Relaxed structures from a DFT study of an N vacancy near the interface of Si3N4 on the polar faces of Al0.25Ga0.75N

They can include metastable forms and reference structures, such as a clean host or a free molecule. Learned potentials proposed many of the starting structures, and made any amorphous part.

A periodic cell (Al40Ga110H42N291Si100, charge -1), relaxed in HSE06:
583
Lattice="11.0371 11.4701 0 -11.9201 11.4701 0 -0.3003 -0.2072 23.7841" pbc="T T T"
H -4.189 10.321 0.021
H 7.291 10.318 0.018
N -1.721 12.676 0.474
N 9.757 12.675 0.475
N -0.404 18.107 0.533
N 0.019 6.601 0.63
N -2.307 4.401 0.685
N -2.75 15.886 0.677
N 0.75 3.524 0.843
N -0.92 9.675 0.84
N -7.17 11.08 0.768
N 4.302 11.078 0.762
N -4.929 13.456 0.808
N 6.548 13.451 0.806
N -8.086 14.188 0.837
N 3.391 14.193 0.828
N 0.309 14.999 0.835
N -5.837 16.502 0.763
N 5.651 16.502 0.767
N 1.682 20.373 0.845
N -1.358 21.154 0.827
N -3.174 7.374 0.926
N -6.236 8.046 0.915
N 5.241 8.043 0.915
N 2.114 8.893 0.865
N -3.618 18.846 0.918
N 3.093 5.809 0.988
N -4.008 10.425 1.008
N 7.469 10.423 1.004
N -10.282 11.887 0.964
N 1.192 11.886 0.962
N 2.658 17.281 0.967
Ga -3.175 13.971 1.239
Ga 8.301 13.969 1.238
Al -2.227 10.97 1.317
Al 9.25 10.975 1.314
Ga -1.782 19.331 1.331
Al 0.406 1.682 1.352
Ga -0.536 4.856 1.423
Ga -3.641 5.573 1.443
Ga 1.779 7.05 1.407
Ga -1.344 7.853 1.364
Al 0.835 10.186 1.424
Ga -5.381 11.748 1.421
Ga 6.092 11.745 1.418
Ga -8.554 12.366 1.432
Ga 2.921 12.368 1.425
Al -0.037 13.152 1.354
Ga -6.234 14.667 1.398
Ga 5.247 14.667 1.392
Ga -0.971 16.347 1.391
Ga -4.092 17.047 1.439
Ga 1.345 18.524 1.372
Al 0.396 21.661 1.423
Ga 2.573 4.093 1.463
Al 4.759 6.271 1.459
Ga -4.49 8.633 1.542
Ga 6.984 8.635 1.542
Ga -7.577 9.334 1.492
Ga 3.891 9.33 1.485
Ga 2.137 15.567 1.455
Al 4.324 17.741 1.451
N -2.253 10.94 3.238
N 9.225 10.937 3.233
N 0.356 1.754 3.273
N -0.52 4.836 3.334
N -1.382 7.843 3.318
N 0.858 10.078 3.335
N -0.085 13.23 3.272
N -3.128 13.988 3.252
N 8.347 13.984 3.254
N -0.958 16.319 3.306
N -1.82 19.312 3.292
N 0.418 21.544 3.33
N 2.572 4.051 3.412
N -3.654 5.547 3.37
N -6.653 6.331 3.374
N 4.827 6.33 3.38
N 1.73 7.11 3.398
N -7.583 9.323 3.419
N 3.895 9.322 3.417
N -5.394 11.677 3.371
N 6.082 11.674 3.368
N -8.426 12.424 3.382
N 3.051 12.427 3.376
N -6.259 14.794 3.359
N 5.218 14.793 3.354
N 2.132 15.526 3.403
N -4.096 17.019 3.364
N 1.289 18.584 3.37
N -4.532 8.615 3.452
N 6.947 8.614 3.45
Al 3.041 5.826 3.923
Ga -0.934 9.65 3.937
Ga -10.234 11.917 3.911
Ga 1.244 11.919 3.91
Ga -1.823 12.715 3.94
Ga 9.654 12.712 3.938
Ga -4.922 13.485 3.924
Ga 6.553 13.482 3.921
Ga -2.719 15.759 3.948
Al 2.599 17.3 3.915
Ga -1.376 21.118 3.928
Ga 0.802 3.515 3.972
Ga -2.282 4.282 3.958
Ga -0.038 6.603 4.003
Ga -3.154 7.342 3.984
Al -6.264 8.08 4.012
Al 5.213 8.081 4.012
Al 2.137 8.855 4
Ga -4.026 10.436 3.968
Ga 7.451 10.435 3.966
Ga -7.134 11.143 4.033
Ga 4.341 11.143 4.029
Ga -8.017 14.224 3.988
Ga 3.461 14.226 3.984
Ga 0.36 14.993 3.962
Al -5.832 16.527 3.975
Al 5.645 16.526 3.972
Ga -0.477 18.079 3.99
Ga -3.592 18.812 3.975
Al 1.697 20.324 3.995
N 2.556 17.312 5.845
N -1.383 1.224 5.892
N 0.774 3.539 5.925
N -2.232 4.296 5.906
N 3.001 5.838 5.851
N -3.148 7.359 5.919
N -6.288 8.128 5.892
N 5.191 8.128 5.892
N -9.315 8.85 5.897
N 2.164 8.853 5.901
N -0.944 9.652 5.887
N -4.057 10.455 5.92
N 7.421 10.453 5.918
N -10.226 11.927 5.887
N 1.252 11.932 5.887
N -1.823 12.698 5.894
N -4.931 13.427 5.899
N 6.543 13.426 5.896
N -8.024 14.217 5.93
N 3.452 14.219 5.927
N 0.332 15.014 5.918
N -2.668 15.77 5.899
N -5.812 16.511 5.86
N 5.662 16.511 5.858
N -0.474 18.028 5.941
N -3.586 18.829 5.912
N -1.386 21.118 5.88
N -0.034 6.555 5.951
N -7.109 11.127 5.984
N 4.366 11.128 5.981
Ga -2.72 2.494 6.51
Ga 2.57 4.047 6.522
Al -0.498 4.796 6.523
Ga -3.609 5.555 6.497
Ga -6.707 6.319 6.513
Ga 4.774 6.318 6.514
Al 1.722 7.092 6.487
Ga -1.368 7.873 6.533
Ga -4.506 8.645 6.504
Ga 6.974 8.642 6.502
Al -7.585 9.363 6.522
Al 3.894 9.364 6.521
Ga -10.648 10.143 6.544
Ga 0.832 10.147 6.546
Ga -2.269 10.917 6.543
Ga 9.209 10.913 6.54
Al -5.372 11.683 6.531
Al 6.104 11.681 6.527
Ga -3.159 13.968 6.512
Ga -6.251 14.726 6.532
Ga 5.225 14.727 6.529
Ga 2.127 15.521 6.519
Al -0.938 16.271 6.522
Ga -4.047 17.026 6.497
Al 1.28 18.562 6.489
Ga -1.809 19.342 6.532
Ga 0.384 1.732 6.554
Ga -8.467 12.431 6.561
Ga 3.01 12.434 6.56
Ga -0.057 13.207 6.555
N -0.489 4.784 8.416
N -3.656 5.551 8.43
N 1.727 7.093 8.377
N -4.536 8.628 8.447
N 6.945 8.622 8.446
N -7.557 9.327 8.412
N 3.923 9.326 8.41
N -5.383 11.686 8.435
N 6.093 11.682 8.431
N -0.929 16.258 8.418
N -4.093 17.02 8.433
N 1.284 18.562 8.379
N 0.415 1.693 8.523
N -2.725 2.497 8.45
N 2.611 4.002 8.48
N -6.653 6.313 8.472
N 4.828 6.311 8.472
N -1.375 7.909 8.472
N -10.635 10.185 8.515
N 0.846 10.19 8.516
N -2.269 10.914 8.494
N 9.209 10.908 8.491
N -8.497 12.466 8.522
N 2.98 12.469 8.522
N -0.025 13.169 8.525
N -3.163 13.97 8.454
N -6.288 14.751 8.489
N 5.188 14.752 8.487
N 2.169 15.476 8.48
N -1.816 19.377 8.473
Ga -2.283 4.307 9.023
Ga -0.039 6.598 9.017
Ga -3.169 7.357 9.009
Al -6.257 8.088 9.028
Al 5.221 8.085 9.027
Ga -2.721 15.778 9.03
Ga -0.48 18.07 9.025
Ga -3.608 18.826 9.016
Ga -1.394 1.23 9.102
Ga 0.842 3.508 9.126
Al -5.374 5.03 9.051
Ga 3.021 5.81 9.085
Ga -9.325 8.854 9.108
Ga 2.154 8.855 9.105
Ga -4.053 10.408 9.087
Ga 7.424 10.404 9.082
Ga -7.167 11.131 9.065
Ga 4.309 11.13 9.061
Ga -1.833 12.704 9.109
Ga -4.94 13.467 9.094
Ga 6.535 13.465 9.087
Al -8.021 14.223 9.1
Al 3.455 14.226 9.101
Ga 0.402 14.984 9.13
Al -5.814 16.499 9.052
Ga 2.58 17.283 9.09
Ga -0.919 9.693 9.187
Al -10.203 11.917 9.161
Al 1.275 11.921 9.166
Ga -1.362 21.16 9.19
N -2.288 4.311 10.942
N -5.352 4.997 10.943
N -0.019 6.635 10.936
N -3.142 7.379 10.913
N -6.267 8.082 10.915
N 5.209 8.079 10.914
N -5.792 16.465 10.945
N -0.459 18.108 10.948
N -3.578 18.845 10.924
N -1.417 1.288 11.042
N 2.964 5.835 11.028
N -4.048 10.41 11.05
N 7.425 10.404 11.043
N -7.21 11.043 11.005
N 4.262 11.042 11
N -8.014 14.227 10.996
N 3.46 14.232 11
N -2.723 15.779 10.953
N 2.524 17.31 11.036
N 0.817 3.484 11.119
N -9.3 8.803 11.076
N 2.178 8.805 11.069
N -10.234 11.912 11.078
N 1.244 11.918 11.087
N -1.851 12.762 11.051
N -4.881 13.449 11.064
N 6.591 13.445 11.055
N 0.379 14.964 11.126
N -0.92 9.754 11.2
N -1.365 21.22 11.208
Ga -0.512 4.858 11.516
Ga -0.951 16.332 11.528
Al 0.349 1.694 11.634
Al -2.696 2.576 11.564
Ga -3.618 5.621 11.58
Ga -6.695 6.271 11.559
Ga 4.779 6.264 11.557
Ga -1.384 7.896 11.585
Ga -4.495 8.593 11.565
Ga 6.98 8.588 11.563
Al -7.551 9.261 11.602
Al 3.925 9.259 11.601
Ga -5.455 11.636 11.6
Ga 6.019 11.633 11.589
Al -0.087 13.175 11.646
Al -3.132 14.045 11.58
Ga -6.254 14.694 11.635
Ga 5.227 14.696 11.629
Ga -4.06 17.084 11.585
Ga -1.824 19.365 11.603
Al 1.668 7.068 11.663
Ga -8.448 12.431 11.703
Ga 3.032 12.432 11.702
Al 1.228 18.539 11.677
Ga 2.602 4.049 11.773
Ga -2.345 11.022 11.755
Ga 9.125 11.022 11.753
Ga 2.164 15.526 11.783
Ga -10.537 10.114 11.867
Ga 0.942 10.111 11.87
H 0.228 1.452 13.206
H -0.201 12.978 13.224
H -8.24 12.577 13.282
H 3.263 12.59 13.284
N -2.546 2.943 13.366
N -0.688 5.193 13.43
N 6.974 8.264 13.448
N -5.819 11.502 13.433
N 5.641 11.485 13.42
N -2.966 14.409 13.385
N -3.402 5.776 13.491
N -6.467 6.107 13.455
N 5.004 6.095 13.452
N 1.388 7.158 13.523
N -1.493 7.819 13.466
N -4.498 8.281 13.451
N 4.053 8.68 13.55
N -1.12 16.666 13.455
N -3.84 17.229 13.498
N 0.949 18.625 13.549
N -1.934 19.276 13.494
N 2.946 4.258 13.64
N -7.419 8.687 13.553
N -6.349 14.607 13.739
N 5.128 14.607 13.728
N 2.509 15.753 13.658
N -9.904 9.828 13.813
N 1.573 9.832 13.815
N -2.89 11.469 13.813
N 8.566 11.459 13.788
H -0.028 4.527 13.866
Si -2.33 4.566 13.916
H -7.216 9.62 13.945
H 4.258 9.611 13.944
H 6.099 14.856 13.943
Si -2.761 16.029 13.931
H -0.455 16.003 13.881
Si -3.076 7.419 14.01
Si -5.984 7.616 14.045
Si 5.482 7.604 14.041
H -5.381 14.87 13.953
Si -3.53 18.873 14.008
Si -0.223 6.837 14.086
Si -0.658 18.309 14.116
Si -7.389 16.118 14.219
Si 4.11 16.125 14.213
H 0.442 2.613 14.262
Si 2.374 8.338 14.31
H 9.307 10.978 14.347
H 0.021 14.118 14.315
Si 1.944 19.816 14.315
H -2.156 10.971 14.363
Si -4.517 11.195 14.496
Si 6.945 11.185 14.481
Si -6.297 12.83 14.472
Si 5.161 12.817 14.453
Si 8.39 13.187 14.543
Si -3.065 13.193 14.573
N 0.536 3.359 14.958
N 0.12 14.865 15.011
Si 2.15 3.892 15.103
Si -10.576 10.6 15.112
Si 0.922 10.608 15.123
N 6.815 12.853 15.136
Si 1.74 15.381 15.128
N -4.643 12.863 15.156
N -10.389 12.269 15.38
N 1.09 12.286 15.379
N -1.242 22.112 15.526
N -2.287 4.297 15.575
N -0.778 10.636 15.566
N -2.707 15.78 15.598
N -1.392 1.804 15.73
N -2.996 7.88 15.715
N -8.557 14.218 15.705
N 2.936 14.219 15.707
N -3.461 19.324 15.713
N -0.405 6.778 15.803
N -5.779 7.665 15.755
N 5.685 7.651 15.75
N -4.883 10.188 15.798
N 6.579 10.176 15.783
N 4.217 11.943 15.773
N -7.251 11.955 15.778
N -1.805 13.303 15.77
N -7.253 16.326 15.947
N 4.259 16.317 15.942
N -0.831 18.262 15.867
Si -0.877 3.424 15.988
N 2.799 8.043 15.999
N -8.661 8.053 16.004
Si -1.293 14.926 16.031
Si -0.1 0.804 16.124
Si -0.527 12.27 16.148
Si -8.895 12.659 16.147
Si 2.586 12.659 16.149
H -2.43 5.08 16.197
N 1.902 5.232 16.203
H -2.873 16.57 16.205
Si -4.429 8.597 16.3
Si 7.027 8.589 16.289
N 1.506 16.731 16.256
Si -1.633 7.578 16.733
Si -7.095 7.943 16.747
Si 4.361 7.923 16.735
Si -2.118 19.058 16.748
N -10.194 10.018 16.75
N 1.346 10.061 16.761
Si -6.199 10.881 16.788
Si 5.264 10.862 16.781
Si -7.412 14.844 16.848
Si 4.098 14.828 16.839
H 5.979 13.537 16.909
H -5.518 13.564 16.936
Si 3.366 5.41 17.038
Si 0.424 5.721 17.02
Si 0.049 17.226 17.008
Si 3.002 16.88 17.054
Si -0.808 21.673 17.149
Si -0.301 10.203 17.184
N -0.428 4.118 17.428
Si -8.962 9.168 17.448
N -7.232 9.588 17.377
N 4.25 9.563 17.385
Si 2.515 9.141 17.487
N -0.852 15.691 17.471
N 5.258 13.843 17.567
N -6.252 13.858 17.584
H -4.526 6.101 17.728
H -5.111 17.532 17.697
N -1.037 8.868 17.823
N -9.342 12.834 17.789
N 2.162 12.852 17.793
N -1.623 20.39 17.789
N -0.151 0.32 17.852
N 4.014 6.711 17.937
N -0.556 11.795 17.872
N -2.519 17.909 17.944
N -1.952 6.468 17.96
N -4.385 8.787 18.012
N 7.087 8.776 18.003
N -5.078 11.613 18.045
N 6.41 11.598 18.023
N 3.615 18.188 17.95
N 3.459 4.031 18.064
N 3.066 15.494 18.059
H -9.917 12.104 18.18
H 1.618 12.112 18.207
N 0.163 18.226 18.44
H -3.194 13.619 18.584
H 8.329 13.659 18.555
Si -3.402 6.054 18.691
Si -4.1 10.378 18.737
Si 7.376 10.371 18.726
Si -3.991 17.477 18.652
Si -9.255 14.209 18.799
Si 2.245 14.224 18.802
Si -1.372 3.934 18.898
Si -1.859 15.369 18.91
N -1.809 2.237 19.024
Si -6.036 12.779 19.017
Si 5.486 12.775 18.999
N -2.261 13.685 18.977
Si -0.521 6.642 19.108
N -3.065 4.467 19.231
N 2.077 8.848 19.207
N -9.36 8.854 19.186
N -3.566 15.916 19.207
Si -1.352 17.996 19.229
Si -1.11 0.707 19.279
N -2.477 10.668 19.33
Si -1.543 12.155 19.276
N 8.983 10.686 19.355
Si -1.336 9.277 19.519
Si -1.808 20.781 19.488
Si -4.943 8.127 19.577
Si 6.492 8.138 19.563
Si 4.201 6.337 19.659
Si 3.848 17.768 19.669
N -0.423 5.051 19.837
N -6.93 11.408 19.82
N 4.555 11.442 19.803
N 0.867 14.525 19.824
Si 1.167 18.747 19.785
N 1.336 3.044 19.867
N -8.068 13.757 19.942
N -0.988 16.462 19.934
N 3.381 13.798 19.991
N -6.535 16.412 20.031
N 4.994 16.404 20.031
N 2.476 5.961 20.138
N -3.939 6.882 20.125
Si 1.406 7.372 20.078
N -6.56 7.937 20.118
N 4.88 7.959 20.104
N 2.128 17.348 20.126
N -4.429 18.346 20.101
N -1.525 7.766 20.178
N -4.82 9.762 20.178
N 6.644 9.767 20.165
N -5.523 13.986 20.229
N 5.976 13.991 20.206
N -2.025 19.258 20.17
Si -4.348 4.1 20.282
N 1.711 11.829 20.35
Si -4.83 15.558 20.297
Si -9.748 10.073 20.427
Si 1.723 10.106 20.406
N -9.773 11.8 20.372
N -0.458 21.369 20.434
Si 1.145 4.704 20.471
N -0.007 9.926 20.454
Si 0.69 16.148 20.467
Si 4.786 9.77 20.638
Si -7.037 14.864 20.604
Si 4.477 14.863 20.61
Si -6.671 9.746 20.654
Si -8.138 12.21 20.654
Si 3.345 12.231 20.652
Si 1.139 1.613 20.921
Si 0.693 13.095 20.903
H -0.815 22.185 20.946
N -0.475 0.936 21.009
H -0.376 10.716 20.991
N -0.923 12.427 21.001
Si -2.713 7.391 21.311
Si -3.233 18.859 21.317
H -0.29 19.703 21.345
N 0.254 18.843 21.399
N -8.325 9.891 21.521
N 3.151 9.931 21.497
N 0.773 7.539 21.841
H 0.183 8.368 21.771
Si -4.188 10.09 21.773
Si 7.265 10.106 21.762
N -4.122 4.341 22.036
N -3.535 11.758 22.01
N 7.94 11.757 22.017
N -4.583 15.82 22.037
N 0.769 4.861 22.198
N -3.236 8.758 22.188
N 8.198 8.754 22.177
N 5.537 10.168 22.247
N 0.331 16.312 22.183
N -2.379 17.512 22.213
N -1.909 6.036 22.252
N -5.931 10.154 22.261
H -4.35 12.312 22.29
H 7.133 12.31 22.32
N -7.846 12.42 22.334
N 3.636 12.431 22.332
N -7.428 15.124 22.265
N 4.083 15.129 22.269
Si -1.658 1.267 22.371
N 1.67 2.306 22.416
N -1.363 3.045 22.384
H -6.005 6.157 22.405
H 5.441 6.154 22.403
Si -2.104 12.736 22.371
N 1.231 13.786 22.395
N -1.815 14.518 22.386
Si -0.613 17.719 22.489
Si -0.161 6.27 22.602
Si -2.51 4.421 22.691
Si -2.969 15.888 22.687
Si -7.415 10.834 22.8
Si 4.055 10.844 22.794
Si -6.173 16.233 22.789
Si 5.337 16.235 22.791
Si 0.372 3.374 22.897
Si -8.501 13.888 22.9
Si 2.989 13.903 22.888
Si -0.073 14.831 22.894
H 1.834 8.614 23.626
H -1.288 9.433 23.602
H 1.45 20.156 23.609
H -1.705 20.931 23.589
H -3.508 7.33 23.699
H -6.503 7.889 23.68
H 4.97 7.881 23.68
H -3.971 18.802 23.693
